Relaxed crystal structures

PdCl2 (C2/m), relaxed in r2SCAN+rVV10:
{"group": "C2/m", "cell": {"a": 6.747, "b": 3.37, "c": 6.477, "beta": 111.06}, "sites": [["Pd", "2a", 0, 0, 0], ["Cl", "4i", 0.5832, 0, 0.2627]]}

PdBrCl (C2), relaxed in r2SCAN+rVV10:
{"group": "C2", "cell": {"a": 12.552, "b": 3.807, "c": 6.426, "beta": 102.24}, "sites": [["Pd", "4c", 0.0004, 0, 0.2442], ["Cl", "4c", 0.1293, 0.1753, 0.0525], ["Br", "4c", 0.1347, 0.8166, 0.5569]]}

PdCl2 (Imma), relaxed in r2SCAN+rVV10:
{"group": "Imma", "cell": {"a": 6.447, "b": 22.569, "c": 3.717}, "sites": [["Pd", "4a", 0, 0, 0], ["Pd", "4c", 0.25, 0.25, 0.25], ["Cl", "8g", 0.25, 0.561, 0.25], ["Cl", "8h", 0, 0.1806, 0.1026]]}

PdCl2 (P21/c), relaxed in r2SCAN+rVV10:
{"group": "P2_1/c", "cell": {"a": 17.314, "b": 3.694, "c": 6.427, "beta": 96.18}, "sites": [["Pd", "2a", 0, 0, 0], ["Pd", "4e", 0.3291, 0.2501, 0.3455], ["Cl", "4e", 0.0804, 0.75, 0.2733], ["Cl", "4e", 0.2381, 0.0979, 0.0691], ["Cl", "4e", 0.42, 0.0943, 0.1218]]}

PdCl2 (Pnnm), relaxed in r2SCAN:
{"group": "Pnnm", "cell": {"a": 3.845, "b": 11.306, "c": 3.38}, "sites": [["Pd", "2b", 0, 0, 0.5], ["Cl", "4g", 0.1548, 0.13, 0]]}

Pd3Br2Cl4 (P-1), relaxed in r2SCAN+rVV10:
{"group": "P-1", "cell": {"a": 16.777, "b": 3.81, "c": 6.746, "alpha": 89.66, "beta": 96.04, "gamma": 95.79}, "sites": [["Pd", "1a", 0, 0, 0], ["Pd", "1g", 0, 0.5, 0.5], ["Pd", "2i", 0.3365, 0.0355, 0.3374], ["Pd", "2i", 0.3361, 0.0358, 0.8372], ["Br", "2i", 0.0898, 0.2869, 0.2743], ["Br", "2i", 0.0904, 0.2896, 0.7733], ["Cl", "2i", 0.2445, 0.8795, 0.0642], ["Cl", "2i", 0.2548, 0.7783, 0.5664], ["Cl", "2i", 0.4178, 0.2915, 0.1072], ["Cl", "2i", 0.4283, 0.1881, 0.6116]]}

PdICl (P-1), relaxed in r2SCAN+rVV10:
{"group": "P-1", "cell": {"a": 6.666, "b": 6.225, "c": 4.339, "alpha": 95.81, "beta": 93.24, "gamma": 108.31}, "sites": [["Pd", "2i", 0.0015, 0.236, 0.2376], ["Cl", "2i", 0.2528, 0.1159, 0.9671], ["I", "2i", 0.2691, 0.6248, 0.4696]]}
